Relaxed structures: Im-3m W(110) on P63/mmc Er(0001)

8 cells of W(110) on 5 of Er(0001), with [001] along [1-100]; the film is strained by −0.1% and −2.2% in the plane and +1.0% along its normal. The learned potential PET-MAD placed the film on the substrate, for up to three pairs of terminations. DFT then relaxed up to 6 Å on each side of the interface, with the rest of the substrate held and the rest of the film rigid, and the same atoms of each slab alone.

The interface (Er25W48), relaxed in r2SCAN+rVV10:
73
Lattice="0 6.1808 0 -8.9212 -3.0904 0 0 0 38.4" pbc="T T F"
Er -7.136 -2.074 6.533
Er -5.352 1.017 6.533
Er -1.784 1.017 6.533
Er -3.568 4.107 6.533
Er 0 4.107 6.533
Er -5.352 -1.033 9.306
Er -7.136 2.058 9.306
Er -3.568 2.058 9.306
Er 0.001 2.057 9.306
Er -1.784 5.148 9.306
Er -7.137 -2.06 12.194
Er -5.353 1.03 12.194
Er -1.784 1.03 12.194
Er -3.568 4.121 12.194
Er 0 4.12 12.194
Er -3.563 2.04 14.948
Er -5.351 -1.064 14.978
Er -8.912 -1.043 14.964
Er -7.136 2.041 14.95
Er -1.789 5.136 14.956
Er -1.761 1.071 17.847
Er -0.044 4.195 17.843
Er -7.163 -2.146 17.898
Er -5.35 1.218 17.896
Er -3.542 4.037 17.885
W -7.489 1.825 20.419
W -3.099 1.834 20.436
W -5.291 3.364 20.42
W -0.785 0.233 20.479
W -0.869 3.315 20.482
W -3.022 4.951 20.533
W -7.546 -1.236 20.559
W -5.285 0.222 20.558
W -5.286 -1.272 22.725
W -7.526 0.266 22.722
W -3.05 0.263 22.721
W -5.289 1.82 22.713
W -0.838 1.823 22.718
W -7.517 3.35 22.718
W -3.06 3.351 22.715
W -0.82 4.912 22.714
W -7.52 -1.276 24.972
W -5.288 0.268 24.972
W -0.827 0.267 24.976
W -7.517 1.814 24.98
W -3.06 1.813 24.979
W -5.289 3.358 24.981
W -0.829 3.356 24.975
W -3.057 4.905 24.972
W -5.289 -1.277 27.226
W -7.519 0.268 27.226
W -3.058 0.268 27.226
W -5.289 1.813 27.226
W -0.828 1.813 27.226
W -7.519 3.359 27.226
W -3.058 3.359 27.226
W -0.828 4.904 27.226
W -7.519 -1.278 29.471
W -5.289 0.267 29.471
W -0.828 0.267 29.471
W -7.519 1.812 29.471
W -3.059 1.812 29.471
W -5.289 3.357 29.471
W -0.828 3.357 29.471
W -3.059 4.902 29.471
W -5.292 -1.279 31.648
W -7.522 0.266 31.648
W -3.061 0.266 31.648
W -5.292 1.811 31.648
W -0.831 1.811 31.648
W -7.522 3.356 31.648
W -3.061 3.356 31.648
W -0.831 4.901 31.648

The strained slab of Im-3m W(110) alone (W48), relaxed in r2SCAN+rVV10:
48
Lattice="0 6.1808 0 -8.9212 -3.0904 0 0 0 25.6" pbc="T T F"
W -7.518 -1.298 7.247
W -5.288 0.247 7.247
W -0.827 0.247 7.247
W -7.518 1.792 7.247
W -3.057 1.792 7.247
W -5.288 3.337 7.247
W -0.827 3.337 7.247
W -3.058 4.883 7.247
W -5.288 -1.298 9.423
W -7.518 0.248 9.423
W -3.058 0.248 9.423
W -5.288 1.793 9.423
W -0.827 1.793 9.423
W -7.518 3.338 9.423
W -3.058 3.338 9.423
W -0.827 4.883 9.423
W -7.518 -1.297 11.682
W -5.288 0.248 11.682
W -0.827 0.248 11.682
W -7.518 1.793 11.682
W -3.058 1.793 11.682
W -5.288 3.338 11.682
W -0.827 3.338 11.682
W -3.057 4.884 11.682
W -5.287 -1.297 13.931
W -7.518 0.248 13.931
W -3.057 0.248 13.931
W -5.287 1.794 13.931
W -0.827 1.794 13.931
W -7.518 3.339 13.931
W -3.057 3.339 13.931
W -0.827 4.884 13.931
W -7.518 -1.298 16.176
W -5.288 0.247 16.176
W -0.827 0.247 16.176
W -7.518 1.792 16.176
W -3.057 1.792 16.176
W -5.288 3.337 16.176
W -0.827 3.337 16.176
W -3.057 4.883 16.176
W -5.29 -1.299 18.353
W -7.521 0.246 18.353
W -3.06 0.246 18.353
W -5.29 1.791 18.353
W -0.83 1.791 18.353
W -7.521 3.336 18.353
W -3.06 3.336 18.353
W -0.83 4.881 18.353
